Relaxed structures: P63/mmc AuSn(10-11) on Pnma Ru2Si(010)

4 cells of AuSn(10-11) on 3 of Ru2Si(010), with [1-210] along [10-1]; the film is strained by +4.6% and −4.5% in the plane and +0.5% along its normal. The learned potential PET-MAD placed the film on the substrate, for up to three pairs of terminations. DFT then relaxed up to 6 Å on each side of the interface, with the rest of the substrate held and the rest of the film rigid, and the same atoms of each slab alone.

The interface (32 Au, 72 Ru, 36 Si and 32 Sn atoms), relaxed in r2SCAN+rVV10:
172
Lattice="5.2604 7.3835 0 -10.5207 7.3835 0 0 0 35.84" pbc="T T F"
Ru -4.332 3.071 6.552
Si -1.601 3.068 6.569
Ru 0.928 3.071 6.552
Si -9.49 8.008 6.569
Ru -6.964 8.003 6.553
Si -4.23 8.008 6.569
Ru -1.704 8.003 6.553
Si 1.03 8.008 6.569
Ru 3.557 8.003 6.553
Si -6.861 10.451 6.569
Ru -4.332 10.455 6.552
Si -1.601 10.451 6.569
Ru -2.554 5.284 6.655
Ru 2.707 5.284 6.655
Ru -5.182 5.795 6.654
Ru 0.078 5.795 6.654
Ru -2.554 12.667 6.655
Ru -5.182 13.179 6.654
Ru -0.855 4.209 8.529
Si -3.696 4.337 8.525
Si 1.564 4.337 8.525
Si -6.328 6.739 8.525
Si -1.067 6.739 8.525
Si 4.193 6.739 8.525
Ru -8.749 6.87 8.532
Ru -3.488 6.87 8.532
Ru 1.772 6.87 8.532
Ru -6.116 11.592 8.529
Ru -0.855 11.592 8.529
Si -3.696 11.721 8.525
Ru -0.078 1.59 8.607
Ru -2.706 2.105 8.607
Ru -5.338 8.973 8.607
Ru -0.078 8.973 8.607
Ru -7.966 9.488 8.607
Ru -2.706 9.488 8.607
Ru -2.533 5.239 10.538
Ru 2.728 5.239 10.538
Ru -5.163 5.837 10.537
Ru 0.098 5.837 10.537
Ru -2.533 12.623 10.538
Ru -5.163 13.22 10.537
Si -1.555 2.959 10.551
Ru -4.396 3.223 10.561
Ru 0.864 3.223 10.561
Ru -7.026 7.853 10.562
Ru -1.766 7.852 10.562
Ru 3.495 7.852 10.562
Si -9.446 8.118 10.552
Si -4.185 8.118 10.552
Si 1.075 8.118 10.552
Si -6.815 10.343 10.551
Si -1.555 10.343 10.551
Ru -4.396 10.606 10.561
Ru -0.869 4.164 12.546
Si -3.636 4.426 12.533
Si -6.27 6.644 12.542
Ru -8.735 6.894 12.521
Ru 1.778 6.908 12.545
Ru -5.312 8.939 12.538
Ru -7.965 9.519 12.548
Ru -2.684 9.523 12.543
Ru -6.126 11.568 12.538
Si -3.693 11.786 12.544
Ru -0.07 1.554 12.561
Ru -2.699 2.13 12.551
Si 1.583 4.416 12.559
Si -1.062 6.67 12.558
Si 4.221 6.671 12.563
Ru -3.495 6.92 12.574
Ru -0.068 8.941 12.55
Ru -0.82 11.549 12.568
Ru -2.509 12.663 14.435
Ru -4.374 3.196 14.536
Ru -2.51 5.267 14.496
Ru 2.714 5.277 14.527
Ru -5.114 5.803 14.541
Ru 0.106 5.79 14.459
Ru -6.949 7.891 14.52
Si -9.343 8.05 14.531
Si -6.786 10.402 14.531
Ru -4.373 10.519 14.543
Ru -5.169 13.185 14.513
Si -1.524 3.003 14.614
Ru 0.864 3.176 14.574
Ru -1.782 7.918 14.585
Ru 3.438 7.903 14.572
Si 1.037 8.077 14.589
Si -1.575 10.401 14.629
Si -4.155 8.03 14.7
Ru -7.897 9.465 16.426
Si -3.655 11.744 16.395
Ru 0.007 1.452 16.474
Si -3.684 4.262 16.5
Ru -8.647 6.72 16.501
Si 4.139 6.693 16.457
Si -6.251 6.774 16.479
Si -0.865 6.838 16.457
Ru -0.079 9.082 16.485
Ru -6.139 11.628 16.546
Ru -2.609 2.147 16.602
Si 1.631 4.273 16.557
Ru -6.194 4.402 16.575
Ru -0.813 4.411 16.626
Ru 1.654 6.728 16.601
Ru -2.696 9.579 16.643
Ru -5.254 8.87 16.663
Ru -3.214 6.59 16.799
Sn -7.974 7.91 18.703
Sn 1.238 8.711 18.719
Au -5.345 14.304 18.725
Sn -0.588 2.524 18.751
Au -1.661 8.356 18.848
Sn -5.082 10.811 18.778
Au -4.532 4.888 18.887
Sn -1.689 5.448 18.945
Sn -4.376 7.759 18.945
Au -8.125 10.72 18.897
Sn -1.826 11.099 18.958
Sn 2.58 5.999 19.104
Au -3.705 12.722 20.302
Au -2.758 3.221 20.388
Au 0.06 6.945 20.549
Au -6.398 9.034 20.59
Sn -5.712 14.063 21.637
Au -0.575 2.104 21.707
Sn 2.074 3.046 21.736
Sn -1.856 8.538 21.746
Sn -4.513 4.795 21.764
Au -4.513 7.578 21.846
Au 2.07 5.844 21.944
Au -1.949 11.344 21.888
Sn -0.704 4.84 22.215
Sn -7.272 6.78 22.156
Sn 1.966 8.592 22.211
Sn -4.602 10.489 22.206
Au -2.703 6.369 23.466
Au -9.279 8.215 23.466
Au -0.073 10.061 23.466
Au -6.648 11.906 23.466
Sn -0.748 2.204 24.86
Sn 1.882 5.896 24.86
Sn -4.694 7.742 24.86
Sn -2.063 11.433 24.86
Sn -3.556 4.196 25.135
Au -0.86 5.061 25.055
Au -7.435 6.907 25.055
Sn -0.926 7.887 25.135
Au 1.77 8.752 25.055
Sn -7.501 9.733 25.135
Au -4.805 10.598 25.055
Sn -4.871 13.425 25.135
Au 1.038 3.72 26.54
Au -5.537 5.566 26.54
Au 3.668 7.411 26.54
Au -2.907 9.257 26.54
Sn -0.972 5.11 27.956
Sn -7.547 6.956 27.956
Sn 1.659 8.801 27.956
Sn -4.917 10.647 27.956
Au -3.68 4.255 28.092
Au -1.05 7.947 28.092
Au -7.625 9.793 28.092
Au -4.995 13.485 28.092
Sn 0.298 1.475 28.326
Sn 2.929 5.167 28.326
Sn -3.647 7.013 28.326
Sn -1.017 10.704 28.326
Au -1.69 2.842 29.317
Au 0.94 6.534 29.317
Au -5.635 8.38 29.317
Au -3.005 12.071 29.317

The strained slab of P63/mmc AuSn(10-11) alone (32 Au and 32 Sn atoms), relaxed in r2SCAN+rVV10:
64
Lattice="5.2604 7.3835 0 -10.5207 7.3835 0 0 0 24" pbc="T T F"
Sn -1.343 5.671 6.653
Sn -7.918 7.516 6.655
Sn 1.288 9.362 6.653
Sn -5.29 11.209 6.654
Sn 0.003 2.813 7.094
Sn -6.571 4.663 7.095
Sn 2.633 6.506 7.093
Sn -3.941 8.355 7.093
Au -0.095 0.149 7.229
Au 2.534 3.843 7.229
Au -4.039 5.692 7.231
Au -1.409 9.383 7.231
Au -2.433 3.575 8.288
Au 0.198 7.267 8.289
Au -6.378 9.114 8.289
Au -3.748 12.804 8.29
Au -0.541 2.243 9.931
Sn -4.39 4.822 9.875
Au 2.089 5.934 9.93
Au -4.486 7.781 9.93
Sn -1.76 8.513 9.875
Sn -8.336 10.359 9.875
Au -1.856 11.473 9.931
Sn -5.706 14.052 9.875
Sn -0.643 5.107 9.997
Sn -7.218 6.953 9.998
Sn 1.987 8.799 9.997
Sn -4.588 10.644 9.998
Au -2.69 6.359 11.504
Au -9.265 8.205 11.504
Au -0.06 10.051 11.504
Au -6.635 11.896 11.504
Sn -0.735 2.194 12.899
Sn 1.895 5.886 12.899
Sn -4.68 7.732 12.899
Sn -2.05 11.423 12.899
Au -0.847 5.051 13.094
Au -7.422 6.896 13.094
Au 1.784 8.742 13.094
Au -4.792 10.588 13.094
Sn -3.543 4.186 13.174
Sn -0.913 7.877 13.174
Sn -7.488 9.723 13.174
Sn -4.858 13.415 13.174
Au 1.051 3.71 14.579
Au -5.524 5.556 14.579
Au 3.682 7.401 14.579
Au -2.894 9.247 14.579
Sn -0.958 5.1 15.995
Sn -7.534 6.946 15.995
Sn 1.672 8.791 15.995
Sn -4.904 10.637 15.995
Au -3.667 4.245 16.131
Au -1.037 7.937 16.131
Au -7.612 9.783 16.131
Au -4.982 13.475 16.131
Sn 0.312 1.465 16.365
Sn 2.942 5.157 16.365
Sn -3.634 7.003 16.365
Sn -1.003 10.694 16.365
Au -1.677 2.832 17.356
Au 0.953 6.524 17.356
Au -5.622 8.37 17.356
Au -2.992 12.061 17.356

The interface (32 Au, 72 Ru, 36 Si and 32 Sn atoms), relaxed in r2SCAN+rVV10:
172
Lattice="5.2604 7.3835 0 -10.5207 7.3835 0 0 0 35.84" pbc="T T F"
Ru -4.332 3.071 6.701
Si -1.601 3.068 6.718
Ru 0.928 3.071 6.701
Si -9.49 8.008 6.718
Ru -6.964 8.003 6.702
Si -4.23 8.008 6.718
Ru -1.704 8.003 6.702
Si 1.03 8.008 6.718
Ru 3.557 8.003 6.702
Si -6.861 10.451 6.718
Ru -4.332 10.455 6.701
Si -1.601 10.451 6.718
Ru -2.554 5.284 6.804
Ru 2.707 5.284 6.804
Ru -5.182 5.795 6.803
Ru 0.078 5.795 6.803
Ru -2.554 12.667 6.804
Ru -5.182 13.179 6.803
Ru -0.855 4.209 8.678
Si -3.696 4.337 8.674
Si 1.564 4.337 8.674
Si -6.328 6.739 8.674
Si -1.067 6.739 8.674
Si 4.193 6.739 8.674
Ru -8.749 6.87 8.681
Ru -3.488 6.87 8.681
Ru 1.772 6.87 8.681
Ru -6.116 11.592 8.678
Ru -0.855 11.592 8.678
Si -3.696 11.721 8.674
Ru -0.078 1.59 8.755
Ru -2.706 2.105 8.755
Ru -5.338 8.973 8.755
Ru -0.078 8.973 8.755
Ru -7.966 9.488 8.755
Ru -2.706 9.488 8.755
Si -1.555 2.959 10.7
Ru -4.396 3.223 10.71
Ru 0.864 3.223 10.71
Ru -2.533 5.239 10.687
Ru 2.728 5.239 10.687
Ru -5.163 5.837 10.686
Ru 0.098 5.837 10.686
Ru -7.026 7.853 10.711
Ru -1.766 7.852 10.711
Ru 3.495 7.852 10.711
Si -9.446 8.118 10.7
Si -4.185 8.118 10.7
Si 1.075 8.118 10.7
Si -6.815 10.343 10.7
Si -1.555 10.343 10.7
Ru -4.396 10.606 10.71
Ru -2.533 12.623 10.687
Ru -5.163 13.22 10.686
Ru -0.072 1.552 12.675
Ru -2.702 2.122 12.692
Ru -0.85 4.145 12.698
Si -3.659 4.417 12.681
Si 1.61 4.405 12.706
Si 4.219 6.638 12.674
Si -6.299 6.686 12.739
Si -1.047 6.655 12.69
Ru -8.749 6.903 12.687
Ru -3.494 6.907 12.687
Ru 1.786 6.89 12.697
Ru -5.318 8.931 12.726
Ru -0.058 8.953 12.698
Ru -7.954 9.512 12.693
Ru -2.679 9.527 12.704
Ru -6.141 11.52 12.711
Ru -0.836 11.593 12.718
Si -3.674 11.8 12.693
Ru -2.521 5.315 14.605
Ru 0.132 5.77 14.594
Ru -2.511 12.688 14.64
Ru -5.145 13.133 14.584
Si -1.583 2.962 14.709
Ru 0.887 3.123 14.711
Ru -4.365 3.238 14.698
Ru 2.746 5.237 14.701
Ru -1.702 7.902 14.709
Ru 3.503 7.87 14.675
Si -9.525 8.018 14.741
Ru -7.147 7.953 14.724
Si 1.075 8.079 14.714
Si -1.519 10.418 14.749
Ru -4.358 10.55 14.692
Ru -5.154 5.887 14.754
Si -4.04 8.051 14.765
Si -6.752 10.383 14.847
Si 4.257 6.68 16.538
Si -3.648 4.34 16.647
Ru -0.983 4.312 16.598
Si 1.517 4.329 16.608
Si -6.456 6.718 16.65
Si -0.821 6.716 16.57
Ru -5.304 8.836 16.579
Ru -0.058 8.971 16.643
Si -3.537 11.741 16.599
Ru -0.105 1.612 16.66
Ru -2.748 2.091 16.68
Ru -8.879 6.728 16.746
Ru 1.77 6.813 16.669
Ru -2.679 9.553 16.692
Ru -0.877 11.683 16.731
Ru -5.921 11.731 16.812
Ru -3.19 6.631 16.943
Ru -7.892 9.616 16.896
Au 0.5 5.505 18.675
Au 3.597 7.61 18.741
Sn -1.353 2.946 18.831
Au -5.263 7.252 18.817
Sn -1.667 8.152 18.791
Sn -4.658 10.117 18.841
Au 0.851 10.399 18.818
Sn -9.363 8.333 18.879
Au -2.024 10.864 19.147
Sn -7.522 11.492 19.085
Au -4.723 12.955 19.276
Sn -3.311 5.554 19.588
Sn 1.195 7.839 19.926
Sn -7.404 6.051 20.115
Au -6.967 9.001 20.097
Au -0.954 4.723 20.778
Au 3.545 5.993 21.041
Au -5.432 4.243 21.115
Au -3.108 8 21.101
Au 0.865 2.421 21.171
Sn -4.892 12.169 22.389
Sn -3.667 2.869 22.634
Sn -1.152 6.681 22.636
Sn -0.877 0.674 22.715
Au 1.612 7.393 22.686
Sn -7.63 8.533 22.703
Au -4.876 9.361 22.7
Sn -2.144 10.193 22.685
Sn 1.722 4.615 22.824
Au -7.423 5.637 22.865
Sn -4.787 6.524 22.872
Au -0.964 3.365 23.104
Au -2.823 5.13 24.272
Au -9.398 6.975 24.272
Au -0.193 8.821 24.272
Au -6.768 10.667 24.272
Au -0.757 0.92 25.84
Sn -0.873 3.779 25.754
Au 1.874 4.612 25.84
Sn -7.449 5.625 25.754
Au -4.702 6.458 25.84
Sn 1.757 7.471 25.754
Sn -4.819 9.317 25.754
Au -2.072 10.149 25.84
Sn -4.595 3.604 25.958
Sn -1.965 7.296 25.958
Sn -8.54 9.142 25.958
Sn -5.91 12.834 25.958
Au -2.633 2.243 27.458
Au -0.002 5.935 27.458
Au -6.578 7.781 27.458
Au -3.948 11.473 27.458
Sn -0.63 0.882 28.809
Au -4.684 3.717 28.8
Sn 2 4.574 28.809
Sn -4.575 6.42 28.809
Au -2.053 7.408 28.8
Au -8.629 9.254 28.8
Sn -1.945 10.112 28.809
Au -5.999 12.946 28.8
Sn -1.858 4.481 29.11
Sn -8.434 6.327 29.11
Sn 0.772 8.173 29.11
Sn -5.804 10.019 29.11

The strained slab of P63/mmc AuSn(10-11) alone (32 Au and 32 Sn atoms), relaxed in r2SCAN+rVV10:
64
Lattice="5.2604 7.3835 0 -10.5207 7.3835 0 0 0 24" pbc="T T F"
Au -1.691 1.548 6.705
Au 0.938 5.239 6.705
Au -5.638 7.085 6.702
Au -3.01 10.775 6.701
Sn -3.647 5.717 7.669
Sn -10.222 7.56 7.672
Sn -1.016 9.408 7.665
Sn -7.592 11.252 7.672
Au -3.679 2.962 7.966
Sn -1.007 3.843 7.996
Sn -7.582 5.685 7.99
Au -1.048 6.654 7.966
Sn 1.624 7.534 7.993
Au -7.624 8.497 7.968
Sn -4.952 9.378 7.993
Au -4.994 12.189 7.969
Au 0.989 2.452 9.422
Au -5.59 4.295 9.42
Au 3.618 6.143 9.422
Au -2.957 7.99 9.421
Sn -3.627 2.935 10.889
Au -0.897 3.785 10.94
Au -7.472 5.632 10.938
Sn -0.996 6.627 10.889
Au 1.733 7.478 10.938
Sn -7.571 8.472 10.89
Au -4.842 9.321 10.94
Sn -4.941 12.163 10.891
Sn -0.772 0.922 11.023
Sn 1.858 4.614 11.024
Sn -4.717 6.457 11.02
Sn -2.088 10.151 11.024
Au -2.756 5.09 12.514
Au -9.332 6.936 12.514
Au -0.126 8.781 12.514
Au -6.702 10.627 12.514
Sn -0.807 3.739 13.995
Sn -7.382 5.585 13.995
Sn 1.823 7.431 13.995
Sn -4.752 9.277 13.995
Au -0.69 0.88 14.082
Au 1.94 4.572 14.082
Au -4.636 6.418 14.082
Au -2.006 10.109 14.082
Sn -4.529 3.564 14.199
Sn -1.898 7.256 14.199
Sn -8.474 9.102 14.199
Sn -5.844 12.794 14.199
Au -2.566 2.203 15.699
Au 0.064 5.895 15.699
Au -6.512 7.741 15.699
Au -3.881 11.433 15.699
Au -4.617 3.677 17.041
Au -1.987 7.369 17.041
Au -8.563 9.214 17.041
Au -5.932 12.906 17.041
Sn -0.564 0.843 17.051
Sn 2.067 4.534 17.051
Sn -4.509 6.38 17.051
Sn -1.879 10.072 17.051
Sn -1.792 4.441 17.352
Sn -8.367 6.287 17.352
Sn 0.838 8.133 17.352
Sn -5.737 9.979 17.352
